Relaxed crystal structures

V2Co3Ga3 (Immm), relaxed in LDA:
{"group": "Immm", "cell": {"a": 2.925, "b": 3.877, "c": 16.132}, "sites": [["V", "4i", 0, 0, 0.2544], ["Co", "2a", 0, 0, 0], ["Co", "4j", 0.5, 0, 0.3765], ["Ga", "2c", 0.5, 0.5, 0], ["Ga", "4j", 0.5, 0, 0.123]]}
